Relaxed point defects in Hg3CdTe4 (P-43m)

Each is one defect in a periodic cell, named by the atoms that it adds and removes. Nearby atoms may have rearranged, and its site needn't be the most stable one. Unless it was free, the lattice is the bulk crystal's, which may come from another functional.

One Te vacancy (Cd6Hg18Te23, charge -2), relaxed in r2SCAN+rVV10:
47
Lattice="6.5247 -6.5247 6.5247 6.5247 -6.5247 -6.5247 6.5247 13.0494 0" pbc="T T T"
Te 11.426 -1.618 -4.851
Te 8.13 1.564 -4.842
Te 11.311 4.887 -4.787
Hg 6.763 -4.496 -4.612
Hg 9.919 -5.733 -4.018
Hg 13.01 -3.278 -3.181
Hg 6.498 3.228 -3.216
Hg 9.749 -0.092 -3.111
Hg 13.137 3.401 -3.126
Hg 9.804 6.71 -3.114
Te 8.263 -7.784 -1.857
Te 8 -1.87 -1.859
Te 5.037 -4.656 -1.754
Te 11.426 -4.987 -1.576
Te 14.683 -1.593 -1.588
Te 11.432 1.665 -1.606
Te 17.804 1.747 -1.627
Te 8.155 4.921 -1.592
Te 1.616 -1.483 -1.512
Te 4.901 1.617 -1.538
Hg 9.71 -9.399 -0.057
Cd 6.465 -6.439 -0.111
Hg 9.724 -3.206 -0.117
Cd 6.619 -0.158 -0.102
Hg 3.385 -3.218 0.007
Cd 19.301 -0.01 -0.02
Cd 6.505 6.55 0.041
Cd 13.008 -6.686 0.078
Hg 16.26 -3.303 0.056
Cd 13.041 0.043 0.079
Hg 9.751 3.224 0.083
Hg 3.171 2.753 0.597
Te 8.147 -4.887 1.623
Te 11.389 -1.656 1.648
Te 14.703 1.752 1.611
Te 11.433 4.951 1.62
Te 8.125 8.254 1.621
Te 4.957 -1.581 1.728
Te 8.128 1.533 1.699
Te 11.491 -8.306 1.806
Hg 9.869 -6.49 3.201
Hg 9.746 6.576 3.219
Hg 13.098 3.351 3.314
Hg 6.618 -3.241 3.354
Hg 9.73 -0.14 3.409
Te 11.407 1.653 4.901
Te 8.29 -1.875 5.203

One Te vacancy (Cd6Hg18Te23, charge -1, atomic moments summing to 0.6 μB), relaxed in r2SCAN+rVV10:
47
Lattice="6.5247 -6.5247 6.5247 6.5247 -6.5247 -6.5247 6.5247 13.0494 0" pbc="T T T"
Te 11.386 -1.647 -4.829
Te 8.102 1.567 -4.841
Te 11.339 4.901 -4.785
Hg 6.996 -4.371 -4.519
Hg 9.865 -5.789 -3.965
Hg 13.055 -3.256 -3.188
Hg 6.487 3.236 -3.201
Hg 9.728 -0.08 -3.09
Hg 13.153 3.38 -3.135
Hg 9.784 6.69 -3.135
Te 7.974 -1.87 -1.864
Te 8.265 -7.804 -1.845
Te 5.063 -4.687 -1.797
Te 11.301 -11.288 -1.603
Te 11.393 -4.937 -1.615
Te 14.692 -1.578 -1.586
Te 11.427 1.666 -1.618
Te 8.149 4.912 -1.589
Te 1.604 -1.512 -1.506
Te 4.876 1.583 -1.519
Cd 6.468 -6.449 -0.107
Hg 9.695 -3.179 -0.101
Cd 6.613 -0.175 -0.075
Hg 9.706 -9.41 -0.034
Cd 12.977 -6.659 0.044
Hg 3.39 -3.253 -0.04
Cd 19.317 0.007 -0.012
Cd 6.492 6.523 0.046
Hg 16.243 -3.288 0.073
Cd 13.032 0.047 0.073
Hg 9.754 3.225 0.084
Hg 3.174 2.808 0.503
Te 8.156 -4.901 1.623
Te 11.388 -1.662 1.644
Te 14.695 1.752 1.614
Te 11.432 4.948 1.619
Te 8.136 8.232 1.61
Te 4.907 -1.585 1.71
Te 8.125 1.535 1.691
Te 11.531 -8.321 1.791
Hg 9.838 -6.549 3.224
Hg 9.768 6.582 3.224
Hg 6.629 -3.253 3.349
Hg 13.068 3.333 3.315
Hg 9.768 -0.103 3.386
Te 11.399 1.655 4.932
Te 8.27 -1.827 5.166

One Te vacancy (Cd6Hg18Te23, charge -3, atomic moments summing to 0.6 μB), relaxed in r2SCAN+rVV10:
47
Lattice="6.5247 -6.5247 6.5247 6.5247 -6.5247 -6.5247 6.5247 13.0494 0" pbc="T T T"
Te 11.419 -1.614 -4.869
Te 8.133 1.565 -4.83
Te 11.339 4.856 -4.787
Hg 6.69 -4.467 -4.665
Hg 9.435 -5.914 -4.046
Hg 12.957 -3.271 -3.161
Hg 6.454 3.177 -3.2
Hg 9.779 -0.099 -3.113
Hg 13.172 3.359 -3.136
Hg 9.827 6.661 -3.095
Te 8.301 -7.888 -1.78
Te 5.081 -4.696 -1.766
Te 8.023 -1.843 -1.816
Te 11.368 -5.024 -1.654
Te 11.357 -11.315 -1.642
Te 14.696 -1.607 -1.593
Te 11.451 1.667 -1.59
Te 8.13 4.925 -1.599
Te 1.67 -1.49 -1.503
Te 4.844 1.677 -1.461
Cd 6.525 -6.449 -0.093
Hg 9.794 -3.222 -0.126
Cd 6.589 -0.129 -0.103
Hg 9.771 -9.498 0.007
Cd 12.995 -6.613 0.018
Hg 3.482 -3.217 0.007
Cd 19.353 -0.034 0.002
Hg 16.275 -3.323 0.057
Cd 13.072 0.035 0.082
Hg 9.771 3.278 0.06
Cd 6.505 6.567 0.062
Hg 2.918 2.818 0.687
Te 8.2 -4.891 1.63
Te 8.108 1.619 1.645
Te 11.469 4.952 1.631
Te 8.179 8.249 1.602
Te 11.41 -1.633 1.657
Te 4.935 -1.532 1.747
Te 14.722 1.722 1.655
Te 11.564 -8.288 1.798
Hg 9.959 -6.471 3.207
Hg 9.781 6.582 3.246
Hg 6.645 -3.176 3.271
Hg 9.656 -0.081 3.32
Hg 13.119 3.355 3.363
Te 11.405 1.636 4.879
Te 8.282 -1.769 5.121

One Cd vacancy (Cd5Hg18Te24, charge -2), relaxed in r2SCAN+rVV10:
47
Lattice="6.5247 -6.5247 6.5247 6.5247 -6.5247 -6.5247 6.5247 13.0494 0" pbc="T T T"
Te 7.946 -5.093 -5.096
Te 11.625 5.092 -5.1
Hg 9.671 -6.426 -3.366
Hg 6.633 -3.364 -3.356
Hg 12.95 3.365 -3.363
Hg 9.903 6.417 -3.366
Hg 9.79 -0.003 -3.272
Hg 13.071 -3.243 -3.236
Hg 6.502 3.24 -3.232
Te 11.408 -4.916 -1.651
Te 4.889 -4.888 -1.64
Te 8.134 -1.636 -1.636
Te 14.728 -1.612 -1.628
Te 4.841 1.607 -1.634
Te 11.442 1.64 -1.643
Te 8.165 4.915 -1.648
Te 14.685 4.886 -1.636
Hg 9.883 -9.873 -0.156
Hg 9.693 9.867 -0.164
Cd 13.035 -6.556 0.006
Hg 9.767 -3.294 0.001
Cd 6.48 -0.01 0.009
Cd 13.09 0.015 0.009
Hg 9.81 3.288 -0.001
Cd 13.048 6.524 0.009
Cd 6.535 6.558 0.003
Hg 16.411 -3.169 0.117
Hg 3.162 3.158 0.113
Te 11.402 -8.186 1.642
Te 14.68 -4.877 1.614
Te 4.854 -1.653 1.636
Te 11.418 -1.623 1.624
Te 8.158 1.622 1.624
Te 14.719 1.65 1.64
Te 4.892 4.874 1.609
Te 8.175 8.183 1.639
Te 8.143 -4.892 1.672
Te 11.426 4.893 1.673
Hg 9.671 -6.697 3.321
Hg 6.352 -3.352 3.338
Hg 9.784 -0.007 3.31
Hg 13.214 3.347 3.336
Hg 9.891 6.688 3.329
Te 8.136 -1.672 4.897
Te 11.43 1.668 4.894
Te 5.111 -5.111 5.109
Te 14.458 5.106 5.109

One Cd vacancy (Cd5Hg18Te24, charge -1, atomic moments summing to 0.6 μB), relaxed in r2SCAN+rVV10:
47
Lattice="6.5247 -6.5247 6.5247 6.5247 -6.5247 -6.5247 6.5247 13.0494 0" pbc="T T T"
Te 7.949 -5.098 -5.092
Te 11.62 5.098 -5.097
Hg 9.691 -6.448 -3.366
Hg 6.615 -3.357 -3.366
Hg 12.966 3.352 -3.372
Hg 9.886 6.429 -3.368
Hg 9.787 -0.003 -3.28
Hg 13.071 -3.244 -3.243
Hg 6.503 3.239 -3.238
Te 11.394 -4.912 -1.661
Te 8.13 -1.648 -1.651
Te 11.442 1.651 -1.656
Te 8.174 4.914 -1.655
Te 14.718 -1.613 -1.626
Te 4.848 1.609 -1.629
Te 14.68 4.891 -1.638
Te 11.418 8.154 -1.641
Te 11.625 -11.616 -1.419
Te 7.928 11.633 -1.399
Hg 9.697 9.862 -0.177
Hg 9.872 -9.867 -0.146
Cd 6.524 -6.524 0.019
Cd 13.024 -6.549 0.004
Hg 9.773 -3.278 0.001
Cd 6.485 -0.022 0.009
Cd 13.085 0.028 0.008
Hg 9.8 3.276 0
Cd 6.543 6.55 0.004
Hg 16.405 -3.171 0.109
Hg 3.169 3.161 0.109
Te 11.384 -8.177 1.646
Te 14.679 -4.876 1.605
Te 4.851 -1.677 1.641
Te 11.423 -1.619 1.621
Te 8.154 1.617 1.623
Te 4.891 4.872 1.604
Te 8.194 8.18 1.641
Te 8.153 -4.9 1.675
Te 14.714 1.668 1.65
Te 11.428 4.894 1.675
Hg 9.678 -6.681 3.345
Hg 6.41 -3.339 3.339
Hg 9.788 -0.006 3.302
Hg 9.887 6.653 3.337
Hg 13.183 3.341 3.351
Te 8.143 -1.663 4.91
Te 11.43 1.664 4.906

One interstitial Te atom (Cd6Hg18Te25, charge -2), relaxed in r2SCAN+rVV10:
49
Lattice="6.5247 -6.5247 6.5247 6.5247 -6.5247 -6.5247 6.5247 13.0494 0" pbc="T T T"
Te 8.388 -4.974 -5.017
Te 11.404 4.973 -4.895
Te 11.496 -1.291 -4.696
Hg 9.941 -6.656 -3.363
Hg 6.675 -3.452 -3.426
Hg 9.593 0.237 -3.158
Hg 12.979 3.426 -3.202
Hg 9.905 6.751 -3.232
Hg 12.949 -3.093 -3.122
Te 8.116 5.098 -1.817
Te 8.151 -1.698 -1.675
Te 8.188 -8.088 -1.574
Te 11.43 -4.911 -1.585
Te 4.958 -4.699 -1.579
Te 14.813 -1.632 -1.602
Te 11.392 1.753 -1.581
Te 5.637 2.133 -1.525
Te 17.911 1.266 -1.401
Te 3.97 -0.386 -0.793
Hg 9.246 3.056 -0.248
Cd 13.193 0.091 -0.117
Hg 16.226 3.102 -0.062
Cd 6.543 -6.411 0.007
Hg 9.647 -3.455 0.016
Cd 0.322 -0.323 -0.039
Cd 6.64 6.655 -0.002
Cd 13.096 -6.457 0.094
Hg 16.422 -3.411 0.079
Hg 3.803 3.315 0.121
Hg 3.367 -2.915 0.176
Cd 6.571 -0.481 0.319
Te 10.945 5.073 1.122
Te 11.076 -1.268 1.237
Te 11.5 -8.337 1.479
Te 8.153 8.394 1.642
Te 14.515 -4.653 1.732
Te 7.906 1.612 1.72
Te 14.531 1.714 1.707
Te 8.205 -5.028 1.863
Te 5.301 -2.005 2.335
Hg 12.297 3.453 2.805
Hg 12.591 -2.621 3
Hg 9.538 -7.21 3.115
Hg 9.728 6.622 3.149
Hg 9.534 -0.034 3.345
Hg 6.818 -3.657 4.022
Te 14.158 4.297 4.62
Te 11.35 1.54 4.807
Te 8.344 -1.691 5.251

One interstitial Hg atom (Cd6Hg19Te24, charge +2), relaxed in r2SCAN+rVV10:
49
Lattice="6.5247 -6.5247 6.5247 6.5247 -6.5247 -6.5247 6.5247 13.0494 0" pbc="T T T"
Te 8.175 1.592 -4.897
Te 11.394 4.878 -4.887
Te 8.093 -4.829 -4.841
Hg 9.832 0.008 -3.27
Hg 12.996 3.246 -3.271
Hg 9.76 6.477 -3.257
Hg 9.779 -6.527 -3.134
Hg 6.384 -3.087 -3.084
Te 4.952 1.669 -1.699
Te 11.462 -4.877 -1.647
Te 8.218 -1.62 -1.616
Te 14.66 -1.624 -1.609
Te 11.431 1.613 -1.614
Te 17.885 1.609 -1.628
Te 8.17 4.899 -1.561
Te 14.638 4.867 -1.639
Te 11.429 8.1 -1.647
Cd 13.035 -6.502 0.005
Hg 9.84 -3.283 -0.019
Hg 16.276 -3.241 0.001
Hg 3.26 0 0
Cd 6.609 0.001 0.002
Cd 13.047 -0.001 0.021
Cd 19.485 0.003 0.017
Hg 9.822 3.231 0.002
Hg 16.271 3.269 -0.022
Hg 3.276 3.38 -0.02
Cd 6.521 6.525 0.02
Cd 13.064 6.506 0.002
Hg 9.784 9.642 -0.009
Te 11.423 -8.177 1.583
Te 8.149 -4.872 1.588
Te 11.388 -1.614 1.635
Te 8.175 1.641 1.636
Te 14.709 1.611 1.633
Te 4.92 4.887 1.65
Te 11.396 4.933 1.621
Te 4.949 -1.69 1.676
Te 8.124 8.154 1.656
Hg 9.767 -6.548 3.132
Hg 13.245 -3.076 3.089
Hg 12.845 3.07 3.081
Hg 6.574 3.276 3.249
Hg 9.8 0.035 3.265
Hg 9.735 6.499 3.255
Hg 6.665 -3.433 3.441
Te 14.611 4.839 4.849
Te 8.143 -1.582 4.885
Te 11.396 1.62 4.955

One interstitial Hg atom (Cd6Hg19Te24, charge +1, atomic moments summing to 0.6 μB), relaxed in r2SCAN+rVV10:
49
Lattice="6.5247 -6.5247 6.5247 6.5247 -6.5247 -6.5247 6.5247 13.0494 0" pbc="T T T"
Cd 13.032 6.512 -6.5
Te 11.445 -1.635 -4.87
Te 8.189 1.612 -4.918
Te 11.411 4.883 -4.89
Te 8.066 -4.792 -4.788
Hg 9.807 0.003 -3.271
Hg 13.004 3.252 -3.259
Hg 9.79 6.508 -3.263
Hg 9.781 -6.529 -3.184
Hg 6.424 -3.122 -3.11
Te 4.993 1.717 -1.742
Te 11.449 -4.884 -1.638
Te 8.187 -1.589 -1.59
Te 14.676 -1.627 -1.614
Te 11.416 1.618 -1.619
Te 17.911 1.581 -1.601
Te 8.168 4.922 -1.605
Te 14.646 4.878 -1.631
Te 11.415 8.129 -1.615
Cd 13.04 -6.51 0.011
Hg 9.816 -3.278 -0.023
Hg 16.316 -3.254 -0.02
Hg 3.256 0.001 -0.005
Cd 6.535 0.011 0.02
Cd 13.047 -0.001 -0.001
Hg 9.782 3.243 -0.019
Hg 3.293 3.322 -0.002
Hg 16.291 3.268 -0.026
Cd 6.519 6.525 0.01
Cd 13.054 6.513 0.009
Hg 9.767 9.707 0.007
Te 11.413 -8.164 1.602
Te 8.16 -4.889 1.602
Te 11.389 -1.603 1.607
Te 8.156 1.637 1.634
Te 14.711 1.599 1.605
Te 11.382 4.911 1.604
Te 4.975 -1.732 1.735
Te 8.123 8.152 1.659
Hg 13.183 -3.122 3.114
Hg 12.914 3.117 3.107
Hg 9.772 -6.544 3.187
Hg 9.772 0.004 3.262
Hg 6.567 3.27 3.263
Hg 9.757 6.506 3.253
Hg 6.625 -3.405 3.413
Te 14.576 4.788 4.798
Te 8.156 -1.613 4.92
Te 11.401 1.601 4.91

Te in place of one Cd atom (Cd5Hg18Te25, charge +1, atomic moments summing to 0.6 μB), relaxed in r2SCAN+rVV10:
48
Lattice="6.5247 -6.5247 6.5247 6.5247 -6.5247 -6.5247 6.5247 13.0494 0" pbc="T T T"
Te 8.155 1.624 -4.851
Te 11.494 4.907 -4.934
Te 8.253 -4.715 -4.679
Hg 13.019 -3.288 -3.259
Hg 9.782 -0.027 -3.25
Hg 12.988 3.229 -3.255
Hg 9.813 6.415 -3.289
Hg 9.81 -6.604 -3.198
Hg 6.385 -3.174 -3.13
Te 17.751 1.75 -1.786
Te 11.398 -4.897 -1.61
Te 14.659 -1.703 -1.578
Te 8.153 -1.621 -1.591
Te 4.858 1.642 -1.623
Te 11.399 1.61 -1.607
Te 8.153 4.868 -1.625
Te 14.642 4.868 -1.622
Te 11.369 8.111 -1.614
Cd 6.546 -6.496 -0.003
Cd 13.091 -6.477 -0.022
Hg 9.785 -3.262 0.026
Cd 13.055 -0.005 -0.014
Cd 6.542 0.064 -0.023
Hg 9.775 3.247 0.008
Hg 3.319 3.326 0.027
Cd 6.565 6.533 -0.017
Hg 16.335 -3.273 0.075
Hg 16.232 3.322 0.116
Hg 9.805 9.735 0.085
Te 11.453 -8.119 1.601
Te 4.893 -1.576 1.587
Te 11.428 -1.627 1.626
Te 11.445 4.883 1.598
Te 8.142 -4.885 1.651
Te 8.153 1.638 1.653
Te 14.69 1.571 1.652
Te 4.943 4.938 1.65
Te 8.148 8.138 1.67
Hg 9.811 -6.511 3.231
Hg 6.532 -3.184 3.212
Hg 9.761 -0.044 3.239
Hg 12.897 3.095 3.197
Hg 9.685 6.333 3.209
Hg 13.024 -3.266 3.265
Te 14.746 4.705 4.735
Te 8.148 -1.644 4.916
Te 11.362 1.572 4.936
Te 6.863 -6.129 6.147

Hg in place of one Te atom (Cd6Hg19Te23, charge -2), relaxed in r2SCAN+rVV10:
48
Lattice="6.5247 -6.5247 6.5247 6.5247 -6.5247 -6.5247 6.5247 13.0494 0" pbc="T T T"
Te 11.479 -1.538 -4.867
Te 8.053 1.504 -4.793
Te 11.25 4.706 -4.832
Hg 7.336 -2.825 -4.586
Hg 9.928 -5.99 -4.193
Hg 7.034 -5.688 -4.213
Hg 13.039 -3.177 -3.188
Hg 13.186 3.375 -3.167
Hg 9.832 -0.049 -3.104
Hg 9.874 6.582 -3.115
Te 8.336 -7.941 -1.775
Te 5.099 -4.739 -1.802
Te 11.397 -4.945 -1.735
Te 8.061 -1.738 -1.735
Te 11.444 -11.313 -1.565
Te 14.755 -1.604 -1.577
Te 11.483 1.684 -1.586
Te 8.14 4.898 -1.618
Te 1.689 -1.634 -1.519
Te 4.804 1.732 -1.461
Cd 12.977 -6.56 -0.088
Cd 6.522 -6.52 -0.119
Hg 9.807 -3.265 -0.133
Cd 6.533 -0.058 -0.086
Hg 9.67 -9.634 0.014
Hg 16.183 -3.485 0.029
Hg 3.467 -3.389 0.027
Cd 13.072 0.002 0.047
Hg 9.775 3.264 0.047
Cd 6.544 6.583 -0.004
Hg 3.162 2.832 0.745
Te 8.145 -4.879 1.587
Te 11.384 -1.636 1.611
Te 8.094 1.64 1.626
Te 11.468 4.929 1.628
Te 8.189 8.179 1.65
Te 11.302 -8.042 1.688
Te 5.045 -1.717 1.675
Te 14.715 1.632 1.672
Hg 9.646 -0.064 3.246
Hg 12.958 -3.291 3.292
Hg 13.1 3.297 3.303
Hg 9.866 6.583 3.294
Hg 9.738 -6.381 3.35
Hg 6.752 -3.195 3.368
Te 11.401 1.609 4.843
Te 8.339 -1.688 5.095
Cd 12.715 6.226 6.369

Hg in place of one Te atom (Cd6Hg19Te23, charge -4), relaxed in r2SCAN+rVV10:
48
Lattice="6.5247 -6.5247 6.5247 6.5247 -6.5247 -6.5247 6.5247 13.0494 0" pbc="T T T"
Te 11.359 4.849 -4.86
Te 8.176 1.509 -4.797
Hg 7.973 -2.912 -4.478
Hg 9.978 -5.287 -4.297
Hg 7.071 -5.704 -3.885
Hg 6.488 3.126 -3.207
Hg 12.899 -3.159 -3.135
Hg 9.857 -0.164 -3.11
Hg 13.156 3.384 -3.106
Hg 9.845 6.601 -3.079
Te 8.315 -7.954 -1.68
Te 5.042 -4.77 -1.649
Te 14.71 -1.63 -1.564
Te 11.453 1.658 -1.57
Te 17.856 1.675 -1.635
Te 8.104 4.916 -1.584
Te 8.194 11.327 -1.624
Te 11.421 -4.958 -1.525
Te 8.068 -1.668 -1.517
Te 4.818 1.717 -1.482
Hg 1.949 1.841 -0.299
Hg 9.813 -3.244 0.023
Hg 9.735 3.257 0.039
Cd 13.051 6.511 -0.001
Hg 9.787 -9.574 0.051
Cd 13.005 -6.629 0.059
Hg 16.294 -3.381 0.078
Hg 3.454 -3.252 0.085
Cd 6.457 -0.02 0.056
Cd 13.062 -0.01 0.063
Cd 6.431 6.481 0.15
Te 14.745 1.613 1.638
Te 4.761 4.769 1.57
Te 8.102 8.209 1.629
Te 8.158 -4.918 1.701
Te 11.444 -1.604 1.723
Te 8.069 1.698 1.704
Te 11.417 4.885 1.676
Te 11.555 -8.314 1.826
Te 4.805 -1.506 1.823
Hg 9.937 -6.536 3.235
Hg 6.563 -3.142 3.252
Hg 9.61 -0.043 3.294
Hg 13.088 3.202 3.284
Hg 9.734 6.577 3.251
Te 11.404 1.572 4.9
Te 8.25 -1.7 5.039
Cd 12.964 6.451 6.414

Hg in place of one Te atom (Cd6Hg19Te23, charge -1, atomic moments summing to 0.6 μB), relaxed in r2SCAN+rVV10:
48
Lattice="6.5247 -6.5247 6.5247 6.5247 -6.5247 -6.5247 6.5247 13.0494 0" pbc="T T T"
Te 8.029 1.506 -4.806
Te 11.255 4.712 -4.84
Hg 7.401 -2.854 -4.381
Hg 9.995 -5.875 -4.083
Hg 7.052 -5.783 -4.111
Hg 13.083 -3.163 -3.266
Hg 9.876 -0.016 -3.175
Hg 6.474 3.26 -3.207
Hg 13.191 3.373 -3.177
Hg 9.851 6.6 -3.161
Te 8.334 -7.942 -1.757
Te 5.082 -4.754 -1.784
Te 11.413 -4.881 -1.73
Te 8.124 -1.693 -1.724
Te 11.442 -11.333 -1.573
Te 1.682 -1.634 -1.56
Te 14.737 -1.604 -1.589
Te 11.487 1.687 -1.604
Te 8.166 4.902 -1.613
Te 4.789 1.744 -1.448
Cd 12.954 -6.586 -0.09
Hg 9.765 -3.293 -0.072
Cd 6.519 -0.052 -0.093
Cd 13.023 6.508 -0.114
Hg 9.678 -9.671 -0.01
Hg 16.159 -3.461 0.027
Hg 3.423 -3.357 -0.001
Cd 13.042 -0.016 0.033
Hg 9.785 3.244 0.043
Cd 6.56 6.585 -0.014
Hg 3.065 2.888 0.63
Te 8.126 -4.909 1.604
Te 11.383 -1.666 1.62
Te 8.119 1.599 1.627
Te 14.688 1.631 1.65
Te 11.445 4.923 1.63
Te 4.95 4.968 1.61
Te 8.194 8.187 1.644
Te 11.371 -8.134 1.685
Te 4.973 -1.652 1.657
Hg 9.785 -6.4 3.345
Hg 9.719 -0.056 3.27
Hg 13.072 3.293 3.28
Hg 9.844 6.574 3.284
Hg 6.7 -3.195 3.357
Te 11.402 1.627 4.871
Te 8.307 -1.696 5.076
Cd 12.75 6.237 6.384

Hg in place of one Te atom (Cd6Hg19Te23, charge -3, atomic moments summing to 0.6 μB), loosely relaxed in r2SCAN+rVV10:
48
Lattice="6.5247 -6.5247 6.5247 6.5247 -6.5247 -6.5247 6.5247 13.0494 0" pbc="T T T"
Te 8.145 1.389 -4.862
Te 11.225 4.738 -4.921
Hg 7.57 -2.666 -4.594
Hg 6.968 -5.48 -4.248
Hg 9.675 -6.12 -3.515
Hg 13.016 -3.056 -3.306
Hg 13.132 3.387 -3.295
Hg 9.908 -0.16 -3.091
Hg 9.926 6.547 -3.051
Te 5.12 -4.688 -1.821
Te 8.252 -8.104 -1.656
Te 11.515 -4.798 -1.615
Te 8.066 -1.696 -1.613
Te 14.758 -1.596 -1.608
Te 11.511 1.671 -1.622
Te 4.83 1.801 -1.553
Te 8.144 4.874 -1.626
Te 1.673 -1.561 -1.547
Cd 12.963 -6.646 -0.105
Cd 6.501 -6.479 -0.125
Cd 19.339 -0.11 -0.096
Cd 6.486 0.036 -0.081
Hg 16.199 -3.521 -0.02
Hg 3.469 -3.302 -0.031
Hg 9.818 -3.207 -0.009
Cd 13.085 0.002 0.032
Hg 9.793 3.239 0.015
Cd 6.504 6.535 0.012
Hg 16.253 3.296 0.071
Hg 3.06 2.184 0.802
Te 4.812 4.875 1.501
Te 8.103 -4.858 1.592
Te 8.107 1.661 1.64
Te 11.458 4.94 1.602
Te 8.186 8.193 1.567
Te 11.302 -8.091 1.708
Te 4.908 -1.554 1.674
Te 11.442 -1.59 1.668
Te 14.729 1.568 1.716
Hg 13.068 -3.401 3.188
Hg 6.688 -3.033 3.245
Hg 9.788 -6.35 3.29
Hg 9.603 -0.076 3.29
Hg 13.148 3.342 3.276
Hg 9.837 6.617 3.257
Te 11.441 1.612 4.794
Te 4.923 -4.759 4.86
Te 8.338 -1.757 5.085

Cd in place of one Te atom (Cd7Hg18Te23, charge -2), loosely relaxed in r2SCAN+rVV10:
48
Lattice="6.5247 -6.5247 6.5247 6.5247 -6.5247 -6.5247 6.5247 13.0494 0" pbc="T T T"
Cd 12.968 6.553 -6.137
Cd 8.831 -5.033 -5.051
Te 8.178 1.571 -4.929
Te 11.668 -1.246 -4.733
Te 11.308 4.805 -4.735
Hg 6.234 -4.112 -4.567
Hg 9.158 -7.252 -3.693
Hg 6.472 3.047 -3.286
Hg 12.882 -3.346 -3.243
Hg 12.991 3.092 -3.209
Hg 9.654 -0.118 -3.058
Hg 9.837 6.546 -2.952
Te 7.889 -1.872 -1.88
Te 11.155 -5.008 -1.845
Te 5.069 -4.739 -1.71
Te 14.625 -1.618 -1.619
Te 8.067 4.873 -1.587
Te 11.49 -11.422 -1.544
Te 11.343 1.584 -1.49
Te 1.629 -1.435 -1.434
Te 14.52 4.701 -1.395
Te 4.874 1.842 -1.347
Hg 9.798 -3.093 -0.245
Cd 12.877 -6.382 -0.107
Hg 16.293 -3.27 -0.054
Hg 3.545 -3.044 -0.05
Cd 6.62 -0.049 -0.131
Cd 6.682 6.769 -0.023
Hg 9.952 -9.687 0.118
Cd 6.545 -6.354 0.052
Cd 13.12 0.062 0.125
Hg 9.845 3.417 0.074
Hg 3.029 3.828 0.565
Te 8.365 -4.87 1.624
Te 11.439 -1.672 1.606
Te 8.141 1.702 1.576
Te 8.336 8.349 1.621
Te 5.203 -1.675 1.75
Te 11.475 5.027 1.713
Te 11.485 -8.009 1.776
Te 14.807 1.656 1.756
Hg 9.79 0.047 3.128
Hg 13.197 3.399 3.313
Hg 9.745 6.599 3.346
Hg 6.795 -3.367 3.383
Hg 9.918 -6.335 3.489
Te 11.462 1.7 4.821
Te 8.199 -1.437 4.925

Cd in place of one Te atom (Cd7Hg18Te23, charge -4), relaxed in r2SCAN+rVV10:
48
Lattice="6.5247 -6.5247 6.5247 6.5247 -6.5247 -6.5247 6.5247 13.0494 0" pbc="T T T"
Cd 6.597 -6.444 -6.388
Te 11.397 -1.65 -4.9
Te 8.183 1.588 -4.886
Te 11.406 4.919 -4.799
Hg 8.693 -6.704 -4.412
Hg 6.695 -4.287 -4.244
Cd 9.561 -3.942 -4.062
Hg 9.77 -0.101 -3.155
Hg 6.518 3.155 -3.238
Hg 13.04 -3.146 -3.099
Hg 13.121 3.375 -3.068
Hg 9.841 6.611 -3.077
Te 11.367 -4.929 -1.67
Te 7.999 -1.71 -1.69
Te 11.467 -11.358 -1.612
Te 8.271 -8.005 -1.563
Te 5.021 -4.753 -1.636
Te 1.693 -1.6 -1.618
Te 11.412 1.65 -1.562
Te 8.116 4.936 -1.588
Te 14.776 -1.559 -1.541
Te 4.885 1.78 -1.466
Hg 2.05 2.103 -0.267
Hg 9.785 -3.184 -0.083
Hg 9.891 -9.623 0.044
Cd 6.52 -6.467 0.031
Cd 12.968 -6.54 0
Cd 6.52 -0.025 -0.008
Hg 16.396 -3.293 0.087
Hg 3.467 -3.161 0.064
Cd 13.06 0.018 0.072
Hg 9.797 3.342 0.053
Cd 6.5 6.591 0.084
Te 14.767 1.636 1.633
Te 8.101 1.73 1.645
Te 8.132 8.296 1.641
Te 8.22 -4.862 1.679
Te 11.422 -1.607 1.682
Te 11.431 4.951 1.71
Te 11.585 -8.223 1.801
Te 4.92 -1.485 1.819
Hg 9.989 -6.452 3.267
Hg 6.696 -3.082 3.287
Hg 9.671 0.038 3.257
Hg 13.187 3.3 3.275
Hg 9.783 6.701 3.282
Te 11.454 1.663 4.859
Te 8.311 -1.565 5.07

Cd in place of one Te atom (Cd7Hg18Te23, charge -1, atomic moments summing to 0.6 μB), loosely relaxed in r2SCAN+rVV10:
48
Lattice="6.5247 -6.5247 6.5247 6.5247 -6.5247 -6.5247 6.5247 13.0494 0" pbc="T T T"
Cd 8.672 -5.16 -5.112
Te 8.279 1.547 -4.85
Te 11.473 -1.474 -4.773
Te 11.281 4.874 -4.76
Hg 6.123 -4.29 -4.461
Hg 12.998 -3.311 -3.273
Hg 13.077 3.246 -3.28
Hg 9.9 -6.506 -3.175
Hg 9.714 -0.093 -2.943
Hg 9.825 6.6 -2.944
Te 7.908 -1.933 -1.931
Te 11.322 -11.265 -1.646
Te 8.081 -8.081 -1.615
Te 5.011 -4.664 -1.647
Te 14.634 -1.608 -1.598
Te 5.038 1.71 -1.555
Te 11.452 1.657 -1.551
Te 8.08 4.881 -1.58
Te 11.485 -4.868 -1.473
Te 1.554 -1.383 -1.416
Hg 9.686 -3.047 -0.127
Cd 6.689 -0.125 -0.124
Cd 6.48 -6.392 0.008
Hg 16.284 -3.268 -0.016
Hg 3.357 -3.086 0.007
Hg 9.82 3.339 0.042
Cd 6.548 6.605 0.049
Hg 9.75 -9.557 0.08
Cd 13.049 -6.582 0.13
Cd 13.104 0.074 0.122
Cd 19.247 0.11 0.131
Hg 3.312 3.391 0.121
Te 8.298 -4.916 1.606
Te 11.401 -1.606 1.634
Te 8.165 1.627 1.594
Te 8.238 8.244 1.597
Te 5.082 -1.619 1.69
Te 11.45 4.986 1.681
Te 11.441 -8.145 1.826
Te 14.776 1.686 1.752
Hg 13.091 -3.326 3.13
Hg 6.69 -3.344 3.244
Hg 9.784 0.054 3.286
Hg 13.147 3.387 3.32
Hg 9.743 6.555 3.311
Hg 9.854 -6.409 3.426
Te 8.167 -1.587 4.927
Te 11.47 1.693 4.893
